Relaxed crystal structures

ScHf4N6 (C2/m), relaxed in r2SCAN:
{"group": "C2/m", "cell": {"a": 5.49, "b": 9.595, "c": 5.469, "beta": 108.84}, "sites": [["Sc", "2c", 0, 0, 0.5], ["Hf", "4g", 0, 0.1664, 0], ["Hf", "4h", 0, 0.3397, 0.5], ["N", "4i", 0.2367, 0, 0.258], ["N", "8j", 0.2613, 0.3205, 0.2582]]}
